Relaxed point defects in Na2MoTe4O12 (C2/c)

Each is one defect in a periodic cell, named by the atoms that it adds and removes. Nearby atoms may have rearranged, and its site needn't be the most stable one. Unless it was free, the lattice is the bulk crystal's, which may come from another functional.

O in place of one Te atom (Mo6Na12O73Te23, charge -4), loosely relaxed in r2SCAN:
114
Lattice="-2.8698 0 10.953 8.679 -8.7125 -0.0543 8.679 8.7125 -0.0543" pbc="T T T"
Te 5.575 0.916 0.501
Te 5.74 -4.833 0.721
O 12.768 -2.405 0.684
Te 14.553 -1.777 0.653
O 12.621 3.362 0.742
O 3.969 0.101 0.833
O 2.588 -2.78 0.928
O 11.313 0.039 0.915
Te 1.46 -1.181 1.025
Te 10.085 1.578 0.986
Te 10.106 -4.419 1.05
O 2.533 2.855 1.209
O 8.554 0.662 1.401
O 8.595 6.575 1.376
O 8.432 -5.151 1.537
O 8.71 -2.084 1.471
O 8.748 3.817 1.526
O 8.612 -7.908 1.627
O 6.376 -0.744 1.68
O 6.378 5.316 1.687
O 6.228 -6.425 1.762
Na 4.466 4.031 1.867
Na 4.366 -1.544 2.521
Mo 7.924 -1.061 2.623
O 13.883 -0.885 2.645
Na 12.995 1.313 2.617
Mo 7.931 -6.768 2.738
O 5.186 -3.791 2.651
O 5.134 2.023 2.739
O 10.724 2.01 2.686
Mo 8.022 4.905 2.667
O 10.637 -3.777 2.79
O 2.061 -0.857 2.773
Na 2.885 1.354 2.81
Na 11.563 4.233 2.794
Na 11.608 -1.662 2.879
O 9.613 -0.694 3.629
O 9.644 5.244 3.642
O 9.545 -6.41 3.727
O 7.284 -2.158 3.842
O 7.271 3.82 3.789
O 7.107 -7.82 3.874
O 7.399 0.661 3.889
O 7.444 6.587 3.908
O 7.319 -5.118 4.048
Te 5.79 -4.154 4.401
Te 14.556 -1.284 4.354
Te 5.862 1.568 4.369
O 4.729 5.838 4.437
O 4.578 -5.702 4.455
O 4.724 -0.018 4.475
O 3.26 -2.506 4.61
O 11.904 0.307 4.56
Te 10.112 -4.722 4.682
Te 10.13 0.859 4.688
Te 1.51 -1.856 4.761
O 3.185 3.319 4.769
O 11.251 -3.264 6.108
Te 4.329 4.786 6.124
Te 4.399 -1.092 6.183
O 2.609 -0.5 6.175
Te 13.005 1.967 6.164
O 11.167 2.368 6.181
O 9.807 -0.211 6.387
Te 8.656 4.174 6.42
O 9.872 5.712 6.373
O 9.74 -5.764 6.452
Te 8.579 -1.779 6.488
Te -0.129 1.397 6.579
O 7.111 5.098 6.767
O 7.093 -0.744 6.869
O 7.225 7.784 6.942
O 7.017 -3.568 6.998
O 7.249 1.997 7.045
O 7.025 -6.372 7.073
O 4.852 6.432 7.129
O 4.724 -5.162 7.168
O 4.866 0.535 7.185
Na 11.548 -1.371 7.917
Na 2.871 1.545 7.952
Na 2.884 -4.228 8.092
O 3.715 -2.022 8.102
O 0.642 0.806 8.115
O 12.432 0.877 8.098
O 9.266 -2.128 8.201
Mo 6.533 0.883 8.173
O 3.707 3.849 8.161
O 9.255 3.773 8.155
Mo 6.474 6.763 8.153
Mo 6.524 -4.717 8.268
Na 10.12 1.524 8.292
Na 1.443 -1.259 8.414
Na 10.057 -4.477 8.511
O 8.166 0.52 9.137
O 8.191 6.424 9.078
O 7.966 -4.782 9.196
O 5.979 5.116 9.216
O 5.477 -3.707 9.329
O 5.783 1.93 9.323
O 5.819 7.906 9.28
O 5.952 -0.82 9.379
O 5.879 -6.401 9.485
Te 4.419 -1.749 9.833
O 3.187 -0.154 9.848
Te 13.087 1.302 9.807
O 11.779 2.759 9.919
Te 4.377 4.231 9.878
O 10.489 -0.428 10.015
O 2.017 2.283 10.022
O 3.431 5.944 9.959
O 1.787 -3.344 10.092
Te 8.675 4.842 10.121
Te 8.745 -1.087 10.201
O 2.365 3.592 10.601

O in place of one Te atom (Mo6Na12O73Te23, charge +1, atomic moments summing to 0.9 μB), loosely relaxed in r2SCAN:
114
Lattice="-2.8698 0 10.953 8.679 -8.7125 -0.0543 8.679 8.7125 -0.0543" pbc="T T T"
Te 5.715 -4.816 0.669
O 12.694 -2.474 0.727
Te 14.482 -1.896 0.7
O 12.622 3.321 0.734
O 11.195 -5.801 0.814
O 4.085 0.49 0.828
Te 5.879 1.031 0.786
Te 10.019 -4.208 0.922
O 11.325 0.054 0.919
O 2.543 -2.801 0.987
Te 1.347 -1.254 1.058
Te 10.21 1.638 1.074
O 8.467 -5.066 1.337
O 8.573 -7.847 1.354
O 8.907 -1.972 1.548
O 8.637 0.767 1.52
O 8.491 6.545 1.465
O 8.745 3.783 1.582
O 6.258 -6.423 1.696
O 6.451 -0.575 1.769
O 6.324 5.204 1.755
Na 4.369 -1.56 2.504
Mo 7.914 -6.838 2.621
Na 4.433 4.195 2.621
O 10.703 -3.892 2.678
O 5.195 -3.8 2.671
Na 11.61 -1.666 2.704
Mo 8.152 -0.918 2.714
O 13.836 -0.919 2.7
Na 13.135 1.33 2.665
O 5.333 1.95 2.723
Mo 7.996 4.85 2.734
O 2.03 -0.834 2.751
O 10.882 1.965 2.807
Na 2.991 1.284 2.947
Na 11.578 4.292 2.868
O 9.606 -6.466 3.485
O 7.247 -7.973 3.714
O 9.832 -0.566 3.719
O 9.62 5.254 3.682
O 7.439 -2.062 3.804
O 7.374 -5.174 3.87
O 7.268 3.743 3.86
O 7.545 0.673 4.036
O 7.403 6.491 3.999
Te 5.913 -4.173 4.361
Te 14.55 -1.301 4.4
Te 10.188 -4.891 4.494
O 4.803 -0.04 4.46
Te 5.958 1.537 4.451
O 3.239 3.176 4.496
O 4.686 5.845 4.52
O 4.594 -5.65 4.576
O 3.228 -2.453 4.651
Te 1.458 -1.81 4.759
Te 10.2 1.079 4.802
O 12.144 0.712 5.039
O 11.217 -3.485 6.117
Te 4.371 -1.102 6.156
O 2.616 -0.451 6.194
O 11.036 2.659 6.235
Te 4.358 4.771 6.221
Te 12.872 2.212 6.262
O 9.874 -0.067 6.434
O 9.757 5.804 6.403
Te 8.686 -1.64 6.457
Te 8.576 4.242 6.471
O 1.361 2.618 6.566
O 6.018 -6.783 6.661
O 0.448 1.581 6.716
O 7.266 -4.18 6.773
O 7.124 -0.78 6.904
O 6.997 5.087 6.931
O 7.29 1.982 6.995
O 7.221 7.779 6.994
O 4.92 0.54 7.169
O 4.796 6.37 7.231
O 4.537 -4.919 7.341
O 0.705 0.92 7.851
O 12.422 1.038 7.882
Mo 6.432 -5.008 8.048
Na 11.584 -1.306 7.999
Na 2.687 -4.048 8.12
Na 3.039 1.563 8.061
O 9.3 -2.095 8.164
O 3.691 -1.949 8.172
Na 1.356 -1.3 8.171
Mo 6.535 0.935 8.165
O 3.793 3.828 8.19
O 9.185 3.855 8.203
Mo 6.493 6.791 8.168
Na 10.148 -4.3 8.321
Na 10.056 1.669 8.371
O 8.14 -5.432 8.929
O 5.95 -3.752 9.114
O 8.186 0.575 9.132
O 8.148 6.456 9.147
O 5.707 7.929 9.247
O 5.825 2.041 9.291
O 5.975 -0.721 9.42
O 5.914 -6.518 9.453
O 5.97 5.148 9.5
Te 13.041 1.259 9.713
Te 4.41 -1.594 9.86
O 11.837 2.794 9.859
Te 4.435 4.214 9.913
O 10.512 -0.433 10.022
O 3.279 -0.03 10
O 3.25 5.76 9.997
Te 8.743 -1.022 10.15
O 1.81 2.524 10.057
O 1.747 -3.34 10.176
Te 0.082 1.878 10.201
Te 8.625 4.831 10.183

O in place of one Te atom (Mo6Na12O73Te23, charge -1, atomic moments summing to 0.9 μB), loosely relaxed in r2SCAN:
114
Lattice="-2.8698 0 10.953 8.679 -8.7125 -0.0543 8.679 8.7125 -0.0543" pbc="T T T"
Te 14.533 -1.877 0.622
Te 5.767 -4.768 0.678
O 12.725 -2.401 0.663
Te 5.671 0.764 0.735
O 12.675 3.333 0.716
O 3.991 0.093 0.931
O 11.323 0.056 0.894
O 11.227 5.824 0.903
Te 9.964 -3.989 0.959
Te 1.42 -1.285 1.033
Te 10.1 1.58 0.976
O 11.417 -5.627 1.061
O 8.533 -5.046 1.411
O 8.782 -2.191 1.442
O 8.577 0.607 1.383
O 8.536 6.52 1.403
O 8.721 -7.814 1.535
O 8.681 3.756 1.509
O 6.334 -6.384 1.705
O 6.411 -0.748 1.703
O 6.317 5.241 1.71
Na 13.059 1.328 2.525
O 5.201 -3.817 2.649
O 10.746 -3.715 2.634
Na 4.34 -1.619 2.573
O 13.942 -0.914 2.605
Na 4.398 4.201 2.552
Mo 7.973 -6.747 2.68
Mo 8.085 -1.06 2.668
O 5.23 1.915 2.689
O 10.757 2.018 2.666
Mo 7.994 4.841 2.677
Na 11.672 -1.551 2.805
O 2.025 -0.927 2.772
Na 2.893 1.274 2.807
Na 11.581 4.22 2.811
O 9.642 -6.361 3.625
O 9.65 -0.717 3.598
O 9.614 5.19 3.644
O 7.253 -7.851 3.804
O 7.345 -2.155 3.781
O 7.226 3.761 3.799
O 7.467 0.596 3.877
O 7.412 -5.098 3.953
O 7.434 6.51 3.954
Te 14.569 -1.298 4.33
O 4.703 -5.792 4.435
Te 5.837 -4.217 4.377
O 4.756 -0.073 4.442
Te 5.921 1.477 4.373
O 11.976 0.258 4.495
O 4.712 5.838 4.462
Te 10.135 -4.743 4.648
O 3.239 -2.535 4.646
O 3.249 3.401 4.626
Te 10.271 0.941 4.727
Te 1.482 -1.886 4.752
O 2.596 -0.472 6.146
O 11.25 2.281 6.08
Te 4.336 4.777 6.142
O 11.251 -3.318 6.184
Te 4.37 -1.105 6.181
Te 13.131 1.925 6.185
O 9.812 -5.759 6.348
Te 8.595 -1.676 6.448
O 9.882 -0.153 6.376
Te 8.624 4.181 6.449
O 9.821 5.723 6.393
Te -0.079 1.405 6.596
O 7.115 -0.641 6.807
O 6.974 -3.483 6.933
O 7.083 5.105 6.865
O 7.092 -6.279 6.966
O 7.196 2.076 7.04
O 4.729 -5.166 7.138
O 7.198 7.87 7.055
O 4.867 0.547 7.157
O 4.862 6.38 7.193
Na 11.588 -1.305 7.932
Na 2.92 1.472 7.977
Na 2.882 -4.205 8.065
O 3.661 -1.985 8.1
O 12.507 0.941 8.085
Mo 6.554 -4.642 8.207
Na 10.135 -4.248 8.245
O 9.263 -2.047 8.156
Mo 6.506 0.941 8.161
O 0.679 0.977 8.193
O 3.677 3.708 8.208
O 9.287 3.751 8.152
Mo 6.502 6.743 8.173
Na 10.16 1.526 8.327
Na 1.382 -1.214 8.464
O 8.047 -4.632 9.061
O 8.143 0.585 9.118
O 8.155 6.358 9.128
O 5.53 -3.66 9.32
O 5.954 -0.791 9.326
O 5.739 1.984 9.323
O 5.986 -6.366 9.409
O 5.962 5.005 9.373
O 5.765 7.777 9.353
Te 4.424 -1.712 9.8
Te 13.172 1.387 9.799
O 3.209 -0.111 9.925
O 11.871 2.846 9.879
Te 4.41 4.145 9.873
O 3.271 5.741 9.938
O 10.501 -0.402 9.972
O 1.782 -3.365 10.134
Te 8.756 -1.038 10.141
Te 8.682 4.751 10.16
O 1.58 2.795 10.635
O 0.303 2.526 10.82

O in place of one Te atom (Mo6Na12O73Te23, charge -3, atomic moments summing to 0.8 μB), loosely relaxed in r2SCAN:
114
Lattice="-2.8698 0 10.953 8.679 -8.7125 -0.0543 8.679 8.7125 -0.0543" pbc="T T T"
Te 14.521 -1.776 0.629
Te 5.767 -4.815 0.723
O 12.743 -2.413 0.657
Te 5.588 0.774 0.682
O 12.647 3.362 0.72
O 2.572 -2.829 0.941
O 3.932 0.035 0.92
O 11.254 0.021 0.923
Te 10.127 -4.427 1.01
Te 1.445 -1.226 1.027
Te 10.05 1.575 0.994
O 2.565 2.859 1.213
O 8.567 6.546 1.357
O 8.452 -5.16 1.489
O 8.674 -2.066 1.488
O 8.512 0.68 1.455
O 8.691 3.793 1.498
O 8.638 -7.908 1.608
O 6.248 -6.421 1.747
O 6.34 5.3 1.652
O 6.333 -0.725 1.751
Na 4.408 4.057 2.134
Na 4.33 -1.601 2.594
O 13.868 -0.871 2.612
Na 12.996 1.329 2.577
Mo 7.983 4.889 2.646
Mo 7.945 -6.768 2.711
O 5.192 -3.81 2.655
O 10.627 -3.754 2.749
Mo 7.979 -1.047 2.69
O 5.148 1.944 2.734
O 10.725 2.025 2.673
O 2.018 -0.907 2.786
Na 2.855 1.305 2.783
Na 11.559 4.227 2.801
Na 11.598 -1.631 2.851
O 9.604 5.217 3.63
O 9.57 -6.394 3.694
O 9.61 -0.683 3.65
O 7.135 -7.827 3.85
O 7.209 3.817 3.766
O 7.287 -2.15 3.86
O 7.416 6.578 3.886
O 7.35 -5.112 4.015
O 7.399 0.65 3.958
Te 14.544 -1.26 4.321
O 4.619 -5.741 4.449
Te 5.808 -4.181 4.402
Te 5.846 1.539 4.404
O 4.702 5.868 4.424
O 4.71 -0.038 4.502
O 11.915 0.293 4.541
Te 10.115 -4.716 4.635
O 3.237 -2.536 4.618
Te 10.173 0.914 4.723
O 3.213 3.38 4.696
Te 1.485 -1.89 4.757
O 11.257 -3.255 6.146
O 11.199 2.336 6.147
Te 4.329 4.802 6.1
Te 4.372 -1.111 6.21
O 2.587 -0.519 6.192
Te 13.055 1.954 6.167
O 9.794 -5.774 6.402
O 9.811 -0.15 6.401
Te 8.648 4.145 6.437
O 9.861 5.672 6.373
Te 8.572 -1.721 6.48
Te -0.089 1.398 6.555
O 7.112 5.084 6.819
O 7.065 -3.567 6.944
O 7.076 -0.719 6.893
O 7.254 7.815 6.929
O 7.056 -6.36 7.007
O 4.746 -5.16 7.15
O 7.195 2.019 7.056
O 4.892 6.417 7.147
O 4.841 0.525 7.208
Na 11.574 -1.335 7.895
Na 2.873 1.556 7.942
Na 2.887 -4.233 8.084
O 3.707 -2.023 8.125
O 0.653 0.84 8.12
O 12.461 0.897 8.099
Mo 6.535 6.772 8.117
Mo 6.584 -4.709 8.228
O 9.269 -2.077 8.186
Mo 6.496 0.91 8.198
O 9.274 3.73 8.154
O 3.73 3.852 8.157
Na 10.104 -4.326 8.323
Na 10.137 1.511 8.335
Na 1.45 -1.24 8.461
O 8.046 -4.786 9.124
O 8.197 6.392 9.079
O 8.134 0.554 9.152
O 5.563 -3.684 9.291
O 5.738 1.972 9.337
O 6.006 5.095 9.31
O 5.858 7.88 9.263
O 5.939 -6.392 9.442
O 5.935 -0.786 9.415
Te 4.428 -1.767 9.849
Te 13.139 1.336 9.799
Te 4.412 4.297 9.845
O 3.177 -0.196 9.944
O 11.838 2.794 9.912
O 3.4 5.964 9.904
O 10.461 -0.401 10.034
O 1.955 2.334 9.993
O 1.798 -3.342 10.098
Te 8.701 4.806 10.143
Te 8.717 -1.072 10.188
O 2.129 3.54 10.588

O in place of one Mo atom (Mo5Na12O73Te24, charge +2, atomic moments summing to 1.7 μB), loosely relaxed in r2SCAN:
114
Lattice="-2.8698 0 10.953 8.679 -8.7125 -0.0543 8.679 8.7125 -0.0543" pbc="T T T"
O 1.315 0.163 0.168
O 12.543 3.228 0.606
Te 14.381 -1.852 0.661
O 3.915 0.691 0.655
Te 5.763 1.211 0.693
O 10.742 -5.743 0.846
Te 5.765 -5.136 0.811
O 12.649 -2.548 0.75
Te 9.547 -4.041 0.88
O 11.155 0.013 0.902
O 2.78 -2.612 0.996
Te 10.059 1.632 0.986
O 7.695 -4.542 1.056
Te 1.45 -1.303 1.225
O 8.508 6.604 1.329
O 8.637 -1.892 1.435
O 8.451 0.822 1.428
O 8.744 3.861 1.53
O 14.794 2.002 1.556
O 6.208 -0.437 1.672
O 6.342 5.203 1.74
O 5.345 -3.988 2.389
Na 4.163 4.296 2.434
O 10.21 -3.85 2.591
Mo 7.89 -0.85 2.645
Na 12.983 1.206 2.588
Na 4.43 -1.561 2.666
Na 11.419 -1.593 2.736
O 13.771 -0.979 2.681
O 10.71 1.991 2.707
O 5.143 2.064 2.655
Mo 7.93 4.833 2.726
Na 2.854 1.461 2.819
O 2.053 -0.718 2.855
Na 11.547 4.157 3.007
O 8.462 -7.115 3.149
O 9.517 -0.572 3.642
O 9.627 5.306 3.618
O 7.907 -8.125 3.679
O 7.099 -1.992 3.677
O 7.339 0.738 3.937
O 7.339 3.677 3.861
O 7.368 6.478 3.938
O 0.991 1.979 3.999
O 7.494 -5.081 4.188
Te 5.922 -4.241 4.294
O 4.683 -5.774 4.433
Te 14.448 -1.425 4.361
Te 5.798 1.652 4.378
O 4.644 0.087 4.485
O 3.138 3.264 4.51
O 4.662 5.72 4.478
O 11.874 0.401 4.609
O 3.222 -2.431 4.674
Te 10.115 1.028 4.69
Te 10.098 -4.838 4.814
Te 1.437 -1.881 4.839
Te 13.008 1.882 6.101
O 11.234 -3.485 6.181
Te 4.325 -0.974 6.206
O 11.227 2.464 6.18
O 2.539 -0.395 6.293
Te 4.375 4.692 6.252
O 9.798 -0.05 6.39
O 9.866 5.705 6.445
Te 8.606 -1.592 6.464
Te -0.051 1.295 6.65
O 1.167 2.833 6.598
Te 8.73 4.116 6.586
O 7.057 -6.516 6.891
O 7.193 -3.715 6.921
O 7.061 -0.686 6.907
O 7.15 4.987 6.941
O 7.33 2.068 7.044
O 7.353 7.749 6.97
O 4.921 6.303 7.147
O 4.858 -5.224 7.159
O 4.88 0.662 7.196
Na 11.678 -1.342 8.006
Mo 6.505 -4.789 8.097
Na 2.941 1.651 8.065
Na 3.064 -4.2 8.169
O 9.276 -2.001 8.169
O 3.684 -1.911 8.209
O 12.461 0.937 8.16
Mo 6.534 0.991 8.165
O 3.797 3.843 8.206
Mo 6.659 6.69 8.171
Na 1.437 -1.222 8.32
Na 10.176 1.488 8.335
Na 10.166 -4.167 8.441
O 9.423 3.822 8.354
O 0.507 0.962 8.458
O 8.135 -5.125 9.069
O 8.185 0.574 9.136
O 8.315 6.376 9.132
O 5.768 7.793 9.135
O 5.726 -3.708 9.204
O 5.841 2.092 9.308
O 6.041 -6.481 9.431
O 5.938 -0.642 9.429
O 6.042 5.092 9.442
Te 13.216 1.265 9.845
Te 4.355 -1.47 9.903
O 3.211 0.123 9.932
Te 4.469 4.261 9.922
O 3.36 -5.82 9.98
O 3.287 5.811 9.964
Te 8.638 -1.047 10.145
O 10.441 -0.503 10.14
Te 8.855 4.706 10.227
Te -0.028 2.035 10.277
O 1.699 2.777 10.272
O 2.069 -3.541 10.482

O in place of one Mo atom (Mo5Na12O73Te24, charge -2), loosely relaxed in r2SCAN:
114
Lattice="-2.8698 0 10.953 8.679 -8.7125 -0.0543 8.679 8.7125 -0.0543" pbc="T T T"
O 12.648 3.576 0.565
Te 14.452 -1.862 0.662
Te 5.766 1.045 0.677
O 11.209 -5.793 0.845
O 12.677 -2.441 0.797
O 3.996 0.432 0.754
Te 5.899 -4.883 0.852
Te 10.005 -4.201 0.904
O 11.236 0.069 0.934
O 2.614 -2.841 1.009
Te 1.392 -1.329 1.029
Te 10.086 1.656 1.002
O 8.436 -5.033 1.233
O 8.764 -7.882 1.376
O 8.524 6.488 1.45
O 8.678 -1.973 1.51
O 8.531 0.774 1.462
O 14.726 2.156 1.521
O 8.69 3.751 1.533
O 6.298 -0.559 1.709
O 6.306 5.221 1.744
O 8.184 -7.447 2.486
O 10.669 -3.849 2.644
Na 4.391 -1.638 2.583
O 13.939 -0.871 2.647
Na 13.036 1.298 2.638
Na 4.283 4.284 2.569
O 2.041 -0.887 2.736
Mo 7.957 -0.927 2.694
Na 2.899 1.291 2.733
O 5.138 2.054 2.695
O 10.779 2.065 2.694
Mo 7.958 4.817 2.693
O 5.24 -3.953 2.759
Na 11.6 4.285 2.822
Na 11.547 -1.592 2.852
O 7.879 -8.385 3.305
O 9.581 -0.593 3.679
O 9.589 5.206 3.661
O 7.216 -2.026 3.813
O 1.237 2.203 3.818
O 7.23 3.699 3.808
O 7.371 0.742 3.943
O 7.343 6.409 4.052
O 7.478 -5.191 4.185
O 13.236 -2.764 4.401
Te 14.505 -1.325 4.38
Te 5.826 1.641 4.391
Te 10.003 -4.854 4.536
Te 5.926 -4.311 4.494
O 4.674 0.055 4.456
O 4.755 -5.899 4.567
O 3.23 -2.485 4.612
O 11.909 0.341 4.588
Te 1.468 -1.864 4.729
Te 10.176 1.02 4.727
O 3.249 3.615 4.83
Te 4.354 -1.036 6.153
O 2.565 -0.464 6.199
Te 13.063 1.808 6.222
O 11.258 2.364 6.174
Te 4.2 4.867 6.195
O 9.72 -5.768 6.411
O 11.221 -3.083 6.414
O 9.802 -0.044 6.42
O 9.838 5.776 6.381
Te 8.644 -1.622 6.484
Te -0.073 1.373 6.466
Te 8.628 4.23 6.469
O 7.022 -6.522 6.939
O 7.08 -0.72 6.895
O 7.214 -3.766 7.03
O 7.234 2.021 7.019
O 7.127 5.151 6.984
O 7.254 7.957 7.005
O 4.827 -5.251 7.241
O 4.856 0.573 7.191
O 4.938 6.548 7.166
Na 11.612 -1.338 8.04
Na 2.895 1.577 8.022
Na 2.909 -4.205 8.109
O 3.766 -1.976 8.122
O 0.624 0.912 8.149
O 9.354 3.744 8.119
Mo 6.507 -4.859 8.184
Na 10.107 -4.217 8.246
O 9.236 -1.997 8.221
Mo 6.514 0.942 8.168
O 12.414 0.91 8.186
O 3.698 3.766 8.191
Mo 6.518 6.896 8.185
Na 1.404 -1.331 8.329
Na 10.139 1.569 8.33
O 8.172 -5.206 9.115
O 8.165 0.579 9.143
O 8.083 6.539 9.191
O 5.766 -3.752 9.301
O 5.787 2.025 9.31
O 5.986 -6.509 9.44
O 5.951 -0.727 9.431
O 5.882 5.171 9.423
O 5.77 7.961 9.353
O 3.293 -5.772 9.908
Te 4.383 -1.612 9.856
O 3.248 -0.016 9.93
Te 13.087 1.374 9.892
Te 4.383 4.217 9.875
O 1.79 -3.087 9.958
O 3.163 5.751 9.969
O 10.464 -0.446 10.112
O 1.791 2.452 10.128
Te 8.683 -1.023 10.193
Te 0.005 1.869 10.182
Te 8.82 4.844 10.179

O in place of one Mo atom (Mo5Na12O73Te24, charge -4), loosely relaxed in r2SCAN:
114
Lattice="-2.8698 0 10.953 8.679 -8.7125 -0.0543 8.679 8.7125 -0.0543" pbc="T T T"
O 12.656 -2.43 0.58
Te 14.452 -1.819 0.649
Te 5.706 1.105 0.727
O 11.269 -5.677 0.789
O 0.57 0.546 0.841
O 3.953 0.461 0.764
Te 5.919 -5.094 0.866
Te 9.979 -4.18 0.907
Te 1.22 -1.207 0.86
O 12.828 3.01 0.858
O 11.221 0.06 0.952
Te 10.065 1.632 1.022
O 11.429 5.557 1.016
O 8.524 -5.179 1.272
O 8.36 6.539 1.325
O 8.511 0.72 1.427
O 8.562 -2.029 1.624
O 14.906 1.666 1.627
O 8.58 3.767 1.55
O 6.197 5.244 1.696
O 6.245 -0.523 1.756
Na 4.214 -1.616 2.39
Na 2.091 1.359 2.383
O 13.734 -0.984 2.545
O 7.251 -7.48 2.645
O 10.674 -3.838 2.636
Na 12.916 1.263 2.586
Na 4.265 4.277 2.584
Mo 7.888 4.926 2.64
O 1.892 -0.961 2.674
Mo 7.88 -0.891 2.743
O 5.083 2.087 2.686
O 10.674 2.059 2.737
O 5.246 -3.794 2.762
Na 11.497 -1.606 2.928
Na 11.654 4.226 2.887
O 9.574 5.279 3.559
O 9.525 -0.574 3.716
O 15.278 0.863 3.821
O 7.135 3.905 3.828
O 7.143 -1.9 3.946
O 7.343 0.863 3.912
O 7.384 6.656 3.853
O 9.766 -6.47 4.006
O 7.445 -4.913 4.242
Te 14.538 -1.108 4.253
O 13.304 -2.765 4.372
Te 5.752 1.671 4.384
Te 5.856 -4.077 4.508
O 4.695 0.04 4.459
O 11.901 0.317 4.534
O 4.637 -5.658 4.588
Te 9.997 -4.768 4.602
O 3.211 -2.34 4.56
Te 1.414 -1.796 4.551
Te 10.19 1.004 4.775
O 3.248 3.648 4.83
Te 4.286 -0.99 6.137
Te 4.287 4.924 6.07
O 2.56 -0.32 6.247
Te 13.147 1.873 6.157
O 11.306 2.291 6.217
O 9.876 5.756 6.265
O 11.337 -3.002 6.406
Te -0.001 1.498 6.413
Te 8.797 4.166 6.428
O 9.705 -5.589 6.492
Te 8.668 -1.644 6.5
O 9.861 -0.088 6.454
O 7.059 -6.46 6.911
O 7.125 -0.712 6.896
O 7.231 2.035 6.993
O 7.235 5.001 6.978
O 7.614 7.732 7.015
O 7.177 -3.673 7.075
O 4.889 0.597 7.172
O 5.13 6.542 7.19
O 4.845 -5.248 7.273
Na 11.718 -1.317 7.971
Na 1.333 -1.276 8.072
O 12.665 0.854 8.129
O 0.655 1.028 8.129
Na 2.955 1.592 8.073
O 9.535 3.692 8.054
Mo 6.741 6.701 8.109
Mo 6.535 -4.832 8.197
O 3.651 -1.992 8.21
O 9.27 -2.032 8.231
Mo 6.535 0.964 8.159
O 3.77 3.766 8.213
Na 3.032 -4.284 8.305
Na 10.235 -4.165 8.305
Na 10.307 1.525 8.472
O 8.218 -5.134 9.09
O 8.159 0.608 9.133
O 8.392 6.267 9.198
O 5.72 -3.803 9.343
O 5.804 2.032 9.319
O 6.121 7.849 9.312
O 6.109 -6.522 9.429
O 5.914 -0.728 9.394
O 6.036 5.093 9.432
Te 4.341 -1.562 9.893
Te 13.362 1.128 9.894
Te 4.459 4.241 9.87
O 3.304 5.83 9.924
O 10.446 -0.373 10.044
O 3.222 0.029 9.967
O 3.418 -6.048 10.077
Te 0.015 1.912 10.148
Te 8.701 -1.028 10.178
O 1.821 2.476 10.154
O 2.036 -3.584 10.343
Te 8.855 4.708 10.332

O in place of one Mo atom (Mo5Na12O73Te24, charge +3, atomic moments summing to 0.9 μB), loosely relaxed in r2SCAN:
114
Lattice="-2.8698 0 10.953 8.679 -8.7125 -0.0543 8.679 8.7125 -0.0543" pbc="T T T"
O 4.093 0.489 0.521
Te 14.398 -1.845 0.633
Te 5.925 1.128 0.559
O 12.371 3.275 0.633
O 12.669 -2.54 0.743
Te 5.537 -4.955 0.777
O 2.702 -2.507 0.84
O 7.179 -3.909 0.901
O 11.292 0.068 0.868
Te 10.17 1.633 0.965
O 2.497 2.737 1.021
Te 1.49 -1.115 1.11
Te 9.143 -3.897 1.159
O 8.513 6.896 1.224
O 8.918 -1.986 1.338
O 8.582 0.696 1.302
O 6.175 -6.494 1.509
O 8.84 4.03 1.457
O 6.358 -0.532 1.589
O 6.387 5.228 1.714
Na 4.131 4.187 2.208
O 5.05 -3.97 2.478
Na 4.426 -1.548 2.531
Mo 7.987 -0.814 2.635
O 5.176 2.005 2.603
Na 11.495 -1.566 2.692
O 13.827 -0.95 2.662
O 2.132 -0.605 2.733
Na 13.152 1.279 2.653
O 10.724 1.979 2.722
Mo 7.967 4.884 2.698
O 9.955 -3.996 2.819
Na 2.838 1.504 2.962
Na 11.481 4.171 3
O 7.253 -2.068 3.533
O 8.335 -7.474 3.55
O 9.579 -0.566 3.609
O 9.645 5.407 3.593
O 7.392 0.677 3.809
O 7.435 3.649 3.771
O 7.451 -5.018 3.9
O 7.375 6.49 3.921
O 0.843 1.706 4.188
Te 5.887 -4.233 4.268
Te 5.832 1.596 4.299
Te 14.435 -1.439 4.353
O 4.704 0.032 4.417
O 4.622 5.694 4.432
O 7.445 -7.816 4.46
O 4.721 -5.772 4.53
O 11.967 0.392 4.601
O 3.002 3.118 4.607
O 3.222 -2.366 4.68
Te 10.235 1.037 4.719
Te 1.434 -1.808 4.838
Te 9.996 -4.956 4.981
O 11.138 -3.555 6.124
Te 4.359 -1.02 6.158
Te 13.077 1.897 6.228
O 11.269 2.462 6.185
Te 4.32 4.675 6.194
O 2.596 -0.387 6.325
Te 8.705 -1.624 6.45
O 9.919 -0.108 6.384
O 9.791 5.801 6.401
Te 8.642 4.178 6.504
O 7.159 -0.68 6.788
O 1.11 2.69 6.798
O 7.053 5.042 6.821
Te -0.117 1.15 6.893
O 7.406 2.087 6.973
O 7.165 7.816 6.96
O 7.002 -6.655 7.104
O 7.402 -3.942 7.076
O 4.97 0.646 7.109
O 4.803 6.292 7.12
O 4.913 -5.195 7.288
Na 3.028 1.613 7.95
Na 2.975 -4.206 8.06
Na 11.692 -1.259 8.081
Mo 6.598 0.993 8.088
Mo 6.51 6.704 8.144
O 3.769 -1.996 8.164
O 9.311 -2.018 8.183
O 12.444 1.038 8.187
O 3.764 3.824 8.156
Mo 6.561 -4.861 8.276
Na 10.142 1.595 8.268
O 9.314 3.909 8.278
Na 10.11 -4.242 8.497
Na 1.53 -1.276 8.465
O 0.332 0.796 8.808
O 8.228 6.401 9.035
O 8.245 0.579 9.076
O 8.175 -5.396 9.245
O 5.89 2.079 9.23
O 5.655 7.742 9.189
O 5.95 -3.602 9.312
O 6.052 -0.672 9.286
O 6.008 5.059 9.355
O 5.853 -6.321 9.689
Te 4.515 -1.538 9.821
O 3.367 0.087 9.834
O 3.134 -5.714 9.944
Te 4.442 4.224 9.872
Te 12.997 1.426 9.959
O 3.269 5.766 9.95
Te 8.682 -1.037 10.103
O 10.493 -0.51 10.098
Te 8.665 4.782 10.133
O 1.908 2.57 10.208
Te 0.155 1.874 10.448
O 1.88 -3.478 10.453
O -1.368 0.341 10.914
